Relaxed surfaces of Li9Mn7O16 (P-1)

Miller indices refer to the conventional cell with roughly a = 5.4 Å, b = 6.5 Å, c = 8.7 Å, alpha = 97.3°, beta = 93.7°, gamma = 95.0°. A slab's termination, or an adsorbate's site, needn't be the most stable one. Unless it was free, the lattice is the bulk crystal's, which may come from another functional.

A (211) slab with O2H added as an adsorbate (1 H, 36 Li, 28 Mn and 66 O atoms, net moment 17 μB), relaxed in r2SCAN+U with the first 32 atoms held:
131
Lattice="11.2524 0 0 -2.7916 11.4162 0 0 0 21.5009" pbc="T T F"
O 5.629 3.04 6.137
O 2.764 3.067 6.135
O 8.503 3.072 6.131
Mn 4.223 4.324 6.114
Mn 7.037 4.317 6.11
O 0.004 5.594 6.111
O 2.757 5.598 6.085
O 5.643 5.599 6.092
O 8.5 5.614 6.089
Li -1.394 7.295 6.122
Li 1.423 7.307 6.118
O 0.014 11.339 6.144
O 8.464 11.353 6.144
Li 1.416 1.43 6.217
O 0 3.087 6.205
Li 7.005 7.333 6.243
O -0.012 8.708 6.202
O 2.722 8.681 6.225
O 5.73 8.722 6.214
O 8.474 8.733 6.181
Mn -1.394 10.024 6.152
Mn 1.465 9.983 6.224
Mn 7.006 10.007 6.211
Li 7.007 1.329 6.286
Li 4.212 1.443 6.267
Li 9.855 1.451 6.28
Mn 1.41 4.339 6.303
Mn 9.858 4.342 6.296
Li 4.246 7.543 6.252
Li 4.231 9.965 6.375
O 8.497 0.016 6.494
O 2.765 11.41 6.485
O 1.471 4.399 8.119
O 9.799 4.39 8.118
Li 2.834 2.903 8.23
Li 5.643 2.908 8.216
Li 8.396 2.888 8.19
O 7.028 1.394 8.343
Mn 5.634 5.762 8.34
O 4.247 7.079 8.325
O 7.044 7.06 8.338
Li 2.797 8.631 8.341
Li 5.64 8.648 8.299
Mn 0 0.094 8.381
Mn 2.8 0.077 8.385
Mn 5.617 0.085 8.391
Mn 8.433 0.092 8.397
O 1.408 1.416 8.362
O 4.218 1.426 8.356
O 9.828 1.426 8.367
Li 0.018 2.969 8.388
O 4.221 4.449 8.362
O 7.048 4.43 8.382
Li 0.013 5.819 8.443
Mn 2.817 5.797 8.372
Mn 8.466 5.779 8.383
Li -0.001 8.541 8.409
Li 8.483 8.634 8.417
O -1.4 10.197 8.422
O 1.431 10.207 8.448
O 4.238 10.243 8.486
O 7.039 10.212 8.458
O -1.469 7.108 8.626
O 1.485 7.111 8.629
O 5.554 0.188 10.326
O 8.509 0.204 10.364
Li 7.024 1.493 10.521
O 0.007 8.478 10.487
O 2.816 8.514 10.516
O 8.46 8.516 10.527
O 2.794 0.237 10.638
Mn 4.239 1.504 10.626
Mn 9.837 1.535 10.603
O -0.004 2.873 10.639
Li 7.016 4.333 10.567
O 0.011 5.91 10.639
O 2.807 5.891 10.61
O 5.634 5.908 10.629
O 8.461 5.885 10.623
Mn -1.396 7.216 10.587
Mn 1.418 7.222 10.578
Mn 4.231 7.231 10.602
Mn 7.039 7.223 10.613
O 5.641 8.532 10.564
Li 7.022 10.092 10.582
Li 4.246 10.173 10.56
O -0.006 0.248 10.652
Mn 1.394 1.539 10.699
Li 4.205 4.385 10.651
Li -1.372 10.08 10.711
Li 1.437 10.096 10.662
O 2.792 2.866 10.848
O 5.596 2.889 10.846
Li 1.401 4.4 10.829
Li 9.901 4.426 10.81
O 8.498 2.929 10.855
O -1.458 7.293 12.485
O 1.489 7.309 12.479
Li 0.028 8.744 12.609
Mn 5.604 2.97 12.688
Mn 8.41 2.974 12.666
O 4.236 4.27 12.674
Li 2.832 5.84 12.715
Li 8.435 5.838 12.724
Li 5.635 5.853 12.714
Li 0.028 5.984 12.707
Mn 2.798 8.727 12.75
O -1.476 10.006 12.739
O 1.534 10.037 12.71
Li 8.422 0.035 12.807
O 4.258 1.671 12.768
O 7.012 4.23 12.802
O 4.238 7.376 12.844
Mn 5.641 8.697 12.848
Mn 8.497 8.71 12.774
O 4.259 10.001 12.787
O 7.033 9.987 12.806
Li 0.02 11.222 12.817
Li 8.463 11.39 12.791
Li 5.634 0.016 12.863
O 7.023 1.719 12.865
O 9.78 1.707 12.907
Mn -0.008 3.001 12.936
Mn 2.856 2.982 12.906
O 9.782 4.249 12.874
O 1.434 4.254 12.882
O 7.041 7.368 12.854
O 1.414 1.726 12.951
O 3.239 3.013 14.753
O 4.672 3.046 14.934
H 4.793 3.973 15.188

A (211) slab (36 Li, 28 Mn and 64 O atoms, net moment 16 μB), relaxed in r2SCAN+U with the first 32 atoms held:
128
Lattice="11.2524 0 0 -2.7916 11.4162 0 0 0 21.5009" pbc="T T F"
O 5.629 3.04 6.137
O 2.764 3.067 6.135
O 8.503 3.072 6.131
Mn 4.223 4.324 6.114
Mn 7.037 4.317 6.11
O 0.004 5.594 6.111
O 2.757 5.598 6.085
O 5.643 5.599 6.092
O 8.5 5.614 6.089
Li -1.394 7.295 6.122
Li 1.423 7.307 6.118
O 0.014 11.339 6.144
O 8.464 11.353 6.144
Li 1.416 1.43 6.217
O 0 3.087 6.205
Li 7.005 7.333 6.243
O -0.012 8.708 6.202
O 2.722 8.681 6.225
O 5.73 8.722 6.214
O 8.474 8.733 6.181
Mn -1.394 10.024 6.152
Mn 1.465 9.983 6.224
Mn 7.006 10.007 6.211
Li 7.007 1.329 6.286
Li 4.212 1.443 6.267
Li 9.855 1.451 6.28
Mn 1.41 4.339 6.303
Mn 9.858 4.342 6.296
Li 4.246 7.543 6.252
Li 4.231 9.965 6.375
O 8.497 0.016 6.494
O 2.765 11.41 6.485
O 1.469 4.408 8.119
O 9.798 4.393 8.118
Li 5.64 2.911 8.203
Li 8.396 2.891 8.193
O 1.402 1.406 8.347
O 7.027 1.394 8.345
Mn 5.635 5.769 8.337
O 4.246 7.085 8.326
O 7.045 7.065 8.338
Li 2.8 8.633 8.342
Li 5.64 8.65 8.301
Mn -0.003 0.089 8.375
Mn 2.799 0.076 8.375
Mn 5.616 0.085 8.392
Mn 8.432 0.092 8.395
O 4.223 1.418 8.352
O 9.827 1.425 8.362
Li 2.83 2.923 8.351
Li 0.018 2.971 8.377
O 7.048 4.435 8.382
O 4.226 4.459 8.361
Li 0.015 5.823 8.437
Mn 2.818 5.804 8.364
Mn 8.466 5.784 8.378
Li -0.001 8.542 8.408
Li 8.481 8.633 8.416
O -1.398 10.194 8.422
O 1.431 10.208 8.452
O 4.238 10.244 8.488
O 7.036 10.209 8.457
O -1.467 7.112 8.621
O 1.488 7.116 8.631
O 5.551 0.199 10.34
O 8.512 0.205 10.364
Li 7.027 1.493 10.506
Li 7.024 4.356 10.549
O 0.009 8.481 10.485
O 2.818 8.516 10.517
O 8.458 8.517 10.525
O -0.002 0.254 10.645
Mn 4.222 1.511 10.607
Mn 9.842 1.537 10.588
O -0.002 2.881 10.618
O 2.81 2.86 10.639
Li 4.187 4.388 10.597
O 0.012 5.915 10.633
O 2.81 5.889 10.621
O 5.629 5.906 10.638
O 8.461 5.89 10.617
Mn -1.396 7.22 10.583
Mn 1.419 7.224 10.579
Mn 4.232 7.231 10.607
Mn 7.035 7.223 10.618
O 5.641 8.532 10.565
Li 7.025 10.092 10.579
Li 4.246 10.174 10.559
O 2.795 0.237 10.655
Mn 1.401 1.551 10.661
Li -1.377 10.082 10.702
Li 1.437 10.097 10.655
O 5.563 2.916 10.818
O 8.5 2.935 10.821
Li 1.399 4.402 10.797
Li 9.906 4.433 10.782
O -1.459 7.295 12.481
O 1.489 7.318 12.481
Mn 5.63 2.987 12.628
Mn 8.418 2.982 12.63
Li 0.027 8.742 12.604
Li 8.435 5.841 12.71
Li 2.834 5.856 12.728
Li 0.036 5.971 12.695
Mn 2.797 8.737 12.747
O -1.475 10.006 12.734
O 1.53 10.046 12.704
Li 5.63 0.029 12.816
Li 8.427 0.039 12.767
O 7.028 1.727 12.812
O 7.03 4.24 12.755
Li 5.621 5.851 12.776
O 4.234 7.387 12.847
Mn 5.641 8.704 12.845
Mn 8.496 8.713 12.771
O 4.259 10.011 12.777
O 7.035 9.992 12.797
Li 0.011 11.215 12.775
Li -2.775 11.406 12.768
O 1.389 1.716 12.942
O 4.289 1.719 12.888
O 9.776 1.712 12.884
Mn -0.015 3.006 12.914
Mn 2.817 2.991 12.889
O 1.403 4.281 12.888
O 4.27 4.253 12.856
O 9.779 4.254 12.853
O 7.04 7.373 12.856

A (211) slab with H added as an adsorbate (1 H, 36 Li, 28 Mn and 64 O atoms, net moment 15 μB), relaxed in r2SCAN+U with the first 32 atoms held:
129
Lattice="11.2524 0 0 -2.7916 11.4162 0 0 0 21.5009" pbc="T T F"
O 5.629 3.04 6.137
O 2.764 3.067 6.135
O 8.503 3.072 6.131
Mn 4.223 4.324 6.114
Mn 7.037 4.317 6.11
O 0.004 5.594 6.111
O 2.757 5.598 6.085
O 5.643 5.599 6.092
O 8.5 5.614 6.089
Li -1.394 7.295 6.122
Li 1.423 7.307 6.118
O 0.014 11.339 6.144
O 8.464 11.353 6.144
Li 1.416 1.43 6.217
O 0 3.087 6.205
Li 7.005 7.333 6.243
O -0.012 8.708 6.202
O 2.722 8.681 6.225
O 5.73 8.722 6.214
O 8.474 8.733 6.181
Mn -1.394 10.024 6.152
Mn 1.465 9.983 6.224
Mn 7.006 10.007 6.211
Li 7.007 1.329 6.286
Li 4.212 1.443 6.267
Li 9.855 1.451 6.28
Mn 1.41 4.339 6.303
Mn 9.858 4.342 6.296
Li 4.246 7.543 6.252
Li 4.231 9.965 6.375
O 8.497 0.016 6.494
O 2.765 11.41 6.485
O 1.47 4.409 8.117
O 9.804 4.405 8.114
O 1.375 1.384 8.247
Mn 0.005 0.102 8.336
O 4.22 1.404 8.321
O 7.04 1.376 8.317
O 9.872 1.389 8.29
O 4.219 4.479 8.342
Mn 5.637 5.782 8.324
O 4.246 7.097 8.304
O 7.044 7.085 8.319
Li 2.802 8.621 8.341
Li 5.621 8.621 8.307
Mn 2.813 0.082 8.36
Mn 5.617 0.083 8.386
Mn 8.425 0.09 8.377
Li 0.019 3.013 8.373
Li 2.862 2.963 8.356
Li 5.636 2.955 8.369
Li 8.386 2.965 8.399
O 7.047 4.465 8.356
Li 0.011 5.825 8.431
Mn 2.817 5.811 8.354
Mn 8.465 5.795 8.368
Li 0.02 8.501 8.391
Li 8.472 8.612 8.407
O -1.432 10.225 8.375
O 1.427 10.205 8.441
O 7.083 10.232 8.409
O 4.251 10.238 8.468
O -1.467 7.127 8.593
O 1.483 7.123 8.604
O 0.023 0.237 10.253
O 5.571 0.189 10.329
O 8.513 0.202 10.334
Li 7.027 1.592 10.32
Mn 9.812 1.593 10.51
O 0.021 2.886 10.533
O 0.005 8.502 10.451
O 2.817 8.525 10.49
O 5.643 8.546 10.53
O 8.455 8.536 10.488
Li 7.034 10.076 10.523
Li 4.233 10.171 10.519
O 2.795 0.262 10.583
Mn 1.423 1.57 10.587
Mn 4.263 1.56 10.58
O 2.8 2.887 10.566
O 5.579 2.889 10.644
O 8.51 2.914 10.603
Li 7.017 4.265 10.57
Li 4.243 4.362 10.58
O 0.005 5.934 10.604
O 2.804 5.904 10.597
O 5.625 5.921 10.629
O 8.464 5.912 10.6
Mn -1.397 7.235 10.56
Mn 1.415 7.234 10.559
Mn 4.229 7.237 10.6
Mn 7.034 7.229 10.601
Li 1.423 10.099 10.61
Li 9.856 4.408 10.734
Li -1.359 10.093 10.672
Li 1.405 4.417 10.755
Li 8.483 0.012 12.519
O -1.463 7.336 12.454
O 1.485 7.329 12.455
Li 5.577 0.004 12.584
Li 0.017 8.767 12.568
Li 2.83 5.844 12.708
Li 8.424 5.847 12.693
Li 0.012 5.947 12.668
Mn 2.788 8.752 12.711
Mn 8.491 8.751 12.717
O 1.505 10.049 12.65
O 4.249 10.04 12.706
O 7.036 10.033 12.726
O -1.5 10.07 12.675
Li 0.016 11.282 12.716
O 1.384 1.7 12.832
O 9.848 1.694 12.807
Mn 0.003 3.019 12.84
Mn 2.809 3.005 12.839
Mn 5.584 3.05 12.761
Mn 8.48 3.037 12.751
O 1.403 4.293 12.835
O 7.044 4.27 12.802
O 9.853 4.312 12.825
Li 5.631 5.856 12.765
O 4.234 7.422 12.832
O 7.038 7.418 12.831
Mn 5.634 8.736 12.803
O 4.238 1.722 12.862
O 4.2 4.315 12.86
Li 0.011 0.055 12.951
O 7.045 1.627 13.095
H 7.042 1.391 14.031

A (211) slab with H added as an adsorbate (1 H, 36 Li, 28 Mn and 64 O atoms, net moment 17 μB), relaxed in r2SCAN+U with the first 32 atoms held:
129
Lattice="11.2524 0 0 -2.7916 11.4162 0 0 0 21.5009" pbc="T T F"
O 5.629 3.04 6.137
O 2.764 3.067 6.135
O 8.503 3.072 6.131
Mn 4.223 4.324 6.114
Mn 7.037 4.317 6.11
O 0.004 5.594 6.111
O 2.757 5.598 6.085
O 5.643 5.599 6.092
O 8.5 5.614 6.089
Li -1.394 7.295 6.122
Li 1.423 7.307 6.118
O 0.014 11.339 6.144
O 8.464 11.353 6.144
Li 1.416 1.43 6.217
O 0 3.087 6.205
Li 7.005 7.333 6.243
O -0.012 8.708 6.202
O 2.722 8.681 6.225
O 5.73 8.722 6.214
O 8.474 8.733 6.181
Mn -1.394 10.024 6.152
Mn 1.465 9.983 6.224
Mn 7.006 10.007 6.211
Li 7.007 1.329 6.286
Li 4.212 1.443 6.267
Li 9.855 1.451 6.28
Mn 1.41 4.339 6.303
Mn 9.858 4.342 6.296
Li 4.246 7.543 6.252
Li 4.231 9.965 6.375
O 8.497 0.016 6.494
O 2.765 11.41 6.485
O 1.467 4.411 8.118
O 9.799 4.39 8.119
Li 8.392 2.892 8.155
O 1.396 1.412 8.343
O 4.217 1.405 8.344
O 7.036 1.387 8.34
Li 2.833 2.929 8.349
O 4.219 4.472 8.35
Mn 5.636 5.772 8.326
O 4.25 7.09 8.32
O 7.045 7.069 8.335
Li 2.8 8.63 8.332
Li 5.639 8.645 8.296
Mn -0.002 0.094 8.375
Mn 2.798 0.079 8.381
Mn 5.612 0.082 8.391
Mn 8.433 0.088 8.391
O 9.821 1.427 8.365
Li 5.626 2.942 8.387
Li 0.024 2.974 8.364
O 7.055 4.443 8.376
Li 0.017 5.828 8.424
Mn 2.818 5.807 8.361
Mn 8.465 5.785 8.378
Li -0.002 8.541 8.4
Li 8.484 8.632 8.409
O -1.401 10.198 8.423
O 1.431 10.206 8.451
O 4.243 10.241 8.483
O 7.038 10.211 8.46
O -1.467 7.115 8.616
O 1.487 7.121 8.622
O 5.558 0.186 10.352
O 8.51 0.214 10.39
Li 6.984 1.543 10.355
O 0.01 8.487 10.475
O 2.823 8.517 10.503
O 8.457 8.52 10.517
Li 7.048 10.076 10.54
Li 4.228 10.152 10.519
O -0.003 0.267 10.646
Mn 9.843 1.547 10.588
Mn 4.247 1.556 10.598
O -0.016 2.894 10.621
O 2.793 2.888 10.628
Li 6.954 4.299 10.552
Li 4.224 4.351 10.585
O 0.014 5.923 10.624
O 2.811 5.896 10.611
O 5.632 5.906 10.647
O 8.465 5.891 10.617
Mn -1.394 7.226 10.575
Mn 1.423 7.23 10.567
Mn 4.234 7.227 10.599
Mn 7.037 7.219 10.609
O 5.644 8.53 10.556
Li 1.415 10.1 10.619
O 2.795 0.259 10.653
Mn 1.409 1.566 10.65
O 5.577 2.889 10.67
Li 9.914 4.449 10.729
Li -1.365 10.1 10.697
Li 1.419 4.412 10.783
O 8.479 2.919 10.884
O -1.457 7.305 12.476
O 1.495 7.322 12.471
Li 5.688 11.377 12.511
Li 0.027 8.751 12.59
Li 2.786 11.401 12.586
Mn 8.485 3.066 12.675
Li 2.843 5.855 12.73
Li 8.407 5.878 12.704
Li 0.058 5.995 12.675
Mn 2.796 8.741 12.732
O -1.469 10.015 12.729
O 1.516 10.036 12.674
O 4.257 10.027 12.738
Li 0.043 0.004 12.765
Mn 5.575 3.042 12.783
O 9.791 4.298 12.832
Li 5.602 5.878 12.788
O 4.237 7.406 12.85
Mn 5.642 8.716 12.83
Mn 8.501 8.725 12.757
O 7.041 10.003 12.768
Li 0.021 11.242 12.755
O 1.377 1.729 12.941
O 4.239 1.73 12.911
O 9.789 1.758 12.934
Mn 0.009 3.022 12.903
Mn 2.807 3.014 12.89
O 7.079 4.249 12.851
O 1.386 4.306 12.879
O 4.21 4.318 12.899
O 7.04 7.389 12.858
O 7.065 1.647 13.038
H 7.136 1.385 13.965

A (211) slab with H added as an adsorbate (1 H, 36 Li, 28 Mn and 64 O atoms, net moment 15 μB), relaxed in r2SCAN+U with the first 32 atoms held:
129
Lattice="11.2524 0 0 -2.7916 11.4162 0 0 0 21.5009" pbc="T T F"
O 5.629 3.04 6.137
O 2.764 3.067 6.135
O 8.503 3.072 6.131
Mn 4.223 4.324 6.114
Mn 7.037 4.317 6.11
O 0.004 5.594 6.111
O 2.757 5.598 6.085
O 5.643 5.599 6.092
O 8.5 5.614 6.089
Li -1.394 7.295 6.122
Li 1.423 7.307 6.118
O 0.014 11.339 6.144
O 8.464 11.353 6.144
Li 1.416 1.43 6.217
O 0 3.087 6.205
Li 7.005 7.333 6.243
O -0.012 8.708 6.202
O 2.722 8.681 6.225
O 5.73 8.722 6.214
O 8.474 8.733 6.181
Mn -1.394 10.024 6.152
Mn 1.465 9.983 6.224
Mn 7.006 10.007 6.211
Li 7.007 1.329 6.286
Li 4.212 1.443 6.267
Li 9.855 1.451 6.28
Mn 1.41 4.339 6.303
Mn 9.858 4.342 6.296
Li 4.246 7.543 6.252
Li 4.231 9.965 6.375
O 8.497 0.016 6.494
O 2.765 11.41 6.485
O 1.47 4.409 8.119
O 9.804 4.405 8.115
Li 5.644 2.912 8.165
O 1.408 1.411 8.343
O 7.021 1.387 8.34
Li 2.828 2.923 8.338
Mn 5.635 5.771 8.335
O 4.243 7.086 8.321
O 7.043 7.07 8.334
Li 2.799 8.629 8.335
Li 5.642 8.644 8.291
Mn 0 0.091 8.379
Mn 2.799 0.08 8.377
Mn 5.619 0.083 8.392
Mn 8.439 0.089 8.392
O 4.23 1.422 8.363
O 9.835 1.41 8.351
Li 8.414 2.93 8.394
Li 0.015 2.976 8.378
O 7.039 4.445 8.373
O 4.225 4.458 8.366
Li 0.009 5.823 8.435
Mn 2.815 5.805 8.357
Mn 8.464 5.788 8.369
Li -0.01 8.541 8.4
Li 8.479 8.633 8.409
O -1.394 10.198 8.422
O 1.432 10.211 8.457
O 4.235 10.241 8.482
O 7.037 10.206 8.454
O -1.472 7.118 8.615
O 1.484 7.117 8.621
O 5.561 0.211 10.369
O 8.507 0.191 10.373
Li 7.077 1.548 10.353
Li 7.093 4.306 10.544
Li 4.191 4.398 10.547
O 0.005 8.486 10.473
O 2.816 8.518 10.506
O 8.452 8.522 10.516
Li 7.045 10.093 10.543
Li 4.259 10.152 10.518
O 0 0.273 10.641
Mn 4.224 1.523 10.607
Mn 9.823 1.58 10.58
O 0.02 2.906 10.609
O 2.827 2.869 10.643
O 0.006 5.924 10.622
O 2.805 5.891 10.614
O 5.625 5.905 10.637
O 8.455 5.898 10.619
Mn -1.4 7.224 10.575
Mn 1.412 7.226 10.568
Mn 4.228 7.229 10.598
Mn 7.032 7.223 10.608
O 5.637 8.53 10.555
Li 1.41 10.081 10.617
O 2.799 0.248 10.652
Mn 1.397 1.564 10.653
O 8.494 2.914 10.66
Li -1.392 10.102 10.699
Li 1.381 4.412 10.78
Li 9.859 4.39 10.758
O 5.585 2.904 10.885
O -1.462 7.311 12.474
O 1.481 7.322 12.472
Li 5.716 11.39 12.544
Li 0.017 8.743 12.59
Li 2.812 11.379 12.558
Mn 5.566 3.069 12.674
Li 2.806 5.877 12.706
Li 8.443 5.864 12.713
Li 0.007 5.956 12.688
Mn 2.789 8.737 12.729
O -1.482 10.018 12.732
O 1.513 10.039 12.674
O 4.253 10.022 12.737
Li 0.01 0.019 12.761
Mn 8.476 3.037 12.787
O 4.261 4.295 12.849
Li 5.652 5.885 12.776
O 4.228 7.396 12.846
Mn 5.634 8.711 12.828
Mn 8.493 8.724 12.758
O 7.031 9.996 12.772
Li -0.004 11.216 12.773
O 1.399 1.728 12.944
O 9.826 1.724 12.909
O 4.276 1.761 12.935
Mn -0.004 3.027 12.909
Mn 2.793 3.004 12.884
O 1.417 4.304 12.882
O 6.989 4.25 12.852
O 9.838 4.319 12.878
O 7.035 7.385 12.855
O 7.001 1.648 13.044
H 6.945 1.385 13.973

A (211) slab with H added as an adsorbate (1 H, 36 Li, 28 Mn and 64 O atoms, net moment 17 μB), relaxed in r2SCAN+U with the first 32 atoms held:
129
Lattice="11.2524 0 0 -2.7916 11.4162 0 0 0 21.5009" pbc="T T F"
O 5.629 3.04 6.137
O 2.764 3.067 6.135
O 8.503 3.072 6.131
Mn 4.223 4.324 6.114
Mn 7.037 4.317 6.11
O 0.004 5.594 6.111
O 2.757 5.598 6.085
O 5.643 5.599 6.092
O 8.5 5.614 6.089
Li -1.394 7.295 6.122
Li 1.423 7.307 6.118
O 0.014 11.339 6.144
O 8.464 11.353 6.144
Li 1.416 1.43 6.217
O 0 3.087 6.205
Li 7.005 7.333 6.243
O -0.012 8.708 6.202
O 2.722 8.681 6.225
O 5.73 8.722 6.214
O 8.474 8.733 6.181
Mn -1.394 10.024 6.152
Mn 1.465 9.983 6.224
Mn 7.006 10.007 6.211
Li 7.007 1.329 6.286
Li 4.212 1.443 6.267
Li 9.855 1.451 6.28
Mn 1.41 4.339 6.303
Mn 9.858 4.342 6.296
Li 4.246 7.543 6.252
Li 4.231 9.965 6.375
O 8.497 0.016 6.494
O 2.765 11.41 6.485
O 1.468 4.406 8.119
O 9.798 4.393 8.117
Li 8.39 2.895 8.184
O 7.03 1.385 8.338
Li 2.831 2.922 8.271
O 4.215 4.467 8.344
Mn 5.633 5.77 8.33
O 4.247 7.088 8.325
O 7.043 7.068 8.338
Li 2.8 8.628 8.339
Li 5.646 8.643 8.293
Mn -0.003 0.092 8.377
Mn 2.796 0.069 8.377
Mn 5.625 0.077 8.388
Mn 8.436 0.095 8.393
O 1.406 1.409 8.357
O 4.212 1.407 8.354
O 9.829 1.427 8.359
Li 5.644 2.943 8.393
Li 0.015 2.975 8.38
O 7.051 4.443 8.378
Li 0.013 5.825 8.435
Mn 2.818 5.803 8.368
Mn 8.465 5.784 8.382
Li -0.001 8.535 8.404
Li 8.477 8.631 8.412
O -1.401 10.193 8.425
O 1.433 10.203 8.451
O 4.241 10.24 8.48
O 7.041 10.211 8.456
O -1.467 7.115 8.62
O 1.487 7.117 8.631
O 5.557 0.187 10.349
O 8.509 0.211 10.354
Mn 4.239 1.549 10.52
Li 6.997 1.544 10.475
O 0.012 8.489 10.483
O 2.822 8.519 10.511
O 8.458 8.52 10.523
Li 4.286 10.151 10.516
O -0.004 0.258 10.646
Mn 9.836 1.543 10.589
O -0.002 2.886 10.621
Li 6.956 4.301 10.552
Li 4.221 4.352 10.645
O 0.013 5.923 10.632
O 2.809 5.892 10.623
O 5.628 5.907 10.645
O 8.465 5.897 10.614
Mn -1.395 7.224 10.58
Mn 1.421 7.23 10.577
Mn 4.233 7.228 10.602
Mn 7.037 7.221 10.614
O 5.644 8.533 10.56
Li 1.433 10.094 10.621
Li 7.031 10.1 10.574
O 2.798 0.249 10.669
Mn 1.402 1.554 10.667
O 2.808 2.857 10.728
O 5.531 2.883 10.677
Li -1.388 10.082 10.678
O 8.497 2.937 10.829
Li 1.392 4.416 10.789
Li 9.889 4.44 10.782
O -1.456 7.302 12.479
O 1.492 7.336 12.482
Li 2.959 11.39 12.508
Mn 8.412 2.992 12.64
Li 0.03 8.739 12.59
Li 8.431 5.841 12.713
Li 2.856 5.875 12.738
Li 0.034 5.983 12.69
Mn 2.805 8.748 12.738
O -1.473 10.011 12.726
O 4.275 10.016 12.748
O 1.552 10.077 12.686
Li -0.006 11.172 12.662
Li 8.442 0.063 12.805
Mn 5.667 3.033 12.803
O 7.066 4.284 12.792
O 9.775 4.272 12.849
Li 5.618 5.868 12.782
O 4.237 7.402 12.849
Mn 5.65 8.713 12.832
Mn 8.499 8.717 12.766
O 7.042 10.001 12.799
Li -2.787 11.407 12.763
O 7.05 1.73 12.871
O 9.776 1.719 12.888
Mn -0.045 3.025 12.913
Mn 2.747 3.053 12.921
O 1.364 4.324 12.888
O 4.216 4.272 12.907
O 7.043 7.383 12.856
O 1.368 1.754 12.986
O 4.219 1.671 13.186
H 4.262 1.252 14.053

A (211) slab with H added as an adsorbate (1 H, 36 Li, 28 Mn and 64 O atoms, net moment 15 μB), relaxed in r2SCAN+U with the first 32 atoms held:
129
Lattice="11.2524 0 0 -2.7916 11.4162 0 0 0 21.5009" pbc="T T F"
O 5.629 3.04 6.137
O 2.764 3.067 6.135
O 8.503 3.072 6.131
Mn 4.223 4.324 6.114
Mn 7.037 4.317 6.11
O 0.004 5.594 6.111
O 2.757 5.598 6.085
O 5.643 5.599 6.092
O 8.5 5.614 6.089
Li -1.394 7.295 6.122
Li 1.423 7.307 6.118
O 0.014 11.339 6.144
O 8.464 11.353 6.144
Li 1.416 1.43 6.217
O 0 3.087 6.205
Li 7.005 7.333 6.243
O -0.012 8.708 6.202
O 2.722 8.681 6.225
O 5.73 8.722 6.214
O 8.474 8.733 6.181
Mn -1.394 10.024 6.152
Mn 1.465 9.983 6.224
Mn 7.006 10.007 6.211
Li 7.007 1.329 6.286
Li 4.212 1.443 6.267
Li 9.855 1.451 6.28
Mn 1.41 4.339 6.303
Mn 9.858 4.342 6.296
Li 4.246 7.543 6.252
Li 4.231 9.965 6.375
O 8.497 0.016 6.494
O 2.765 11.41 6.485
O 1.469 4.415 8.121
O 9.805 4.418 8.117
Li 5.658 2.91 8.197
O 1.406 1.399 8.341
O 4.225 1.418 8.349
O 7.022 1.38 8.337
O 9.842 1.403 8.349
Mn 5.632 5.777 8.341
O 4.24 7.094 8.336
Li 2.801 8.638 8.339
Li 5.63 8.657 8.285
Mn -0.007 0.09 8.367
Mn 2.807 0.081 8.357
Mn 5.623 0.082 8.391
Mn 8.433 0.091 8.396
Li 2.828 2.93 8.37
Li 0.012 2.973 8.39
O 4.222 4.469 8.363
O 7.039 4.458 8.375
Li 0.008 5.821 8.445
Mn 2.813 5.808 8.365
Mn 8.465 5.789 8.381
O 7.048 7.081 8.356
Li 0.012 8.536 8.395
Li 8.459 8.628 8.371
O -1.395 10.188 8.423
O 1.426 10.204 8.45
Li 8.41 2.928 8.479
O 4.237 10.234 8.484
O 7.041 10.199 8.454
O 1.477 7.123 8.646
O -1.476 7.134 8.657
O 5.555 0.196 10.335
O 8.508 0.182 10.358
Li -1.368 10.075 10.41
Li 7.07 1.534 10.503
O -0.006 8.505 10.524
O 2.81 8.522 10.535
Li 7.024 10.112 10.55
Li 4.249 10.199 10.546
Mn 4.228 1.51 10.585
Mn 9.823 1.563 10.58
O 2.813 2.846 10.613
O 0.027 2.88 10.602
O 8.53 2.919 10.583
Li 7.088 4.284 10.56
Li 4.194 4.379 10.61
O -0.004 5.931 10.649
O 2.797 5.897 10.626
O 5.623 5.922 10.641
O 8.453 5.916 10.639
Mn -1.402 7.227 10.602
Mn 1.413 7.226 10.59
Mn 4.224 7.236 10.61
Mn 7.027 7.233 10.613
O 5.639 8.537 10.593
O 8.467 8.558 10.595
Li 1.449 10.103 10.639
O 0.014 0.225 10.681
O 2.792 0.209 10.668
Mn 1.397 1.538 10.66
O 5.558 2.911 10.811
Li 1.384 4.384 10.794
Li 9.863 4.361 10.777
O -1.476 7.329 12.524
O 1.481 7.317 12.496
Mn 5.637 2.969 12.622
Li 0.086 8.707 12.587
Li 8.384 0.089 12.73
Li 11.153 0.108 12.742
Li 2.813 5.828 12.731
Li 8.447 5.771 12.705
Li 0.008 5.889 12.71
O 1.518 10.05 12.732
Li 0.17 11.392 12.697
Li 5.656 0.059 12.835
O 6.986 1.689 12.829
Mn 8.42 2.97 12.771
O 4.259 4.244 12.838
O 6.986 4.244 12.771
Li 5.613 5.782 12.767
Mn 2.791 8.739 12.755
Mn 8.426 8.653 12.794
O 4.254 10.011 12.793
O 7.048 9.961 12.839
O 1.404 1.698 12.942
O 4.262 1.693 12.868
O 9.827 1.668 12.89
Mn -0.016 2.997 12.909
Mn 2.816 2.986 12.877
O 1.411 4.278 12.877
O 9.827 4.275 12.867
O 4.224 7.391 12.861
O 7.031 7.366 12.878
Mn 5.611 8.703 12.854
O -1.462 10.045 13.135
H -1.338 10.119 14.088
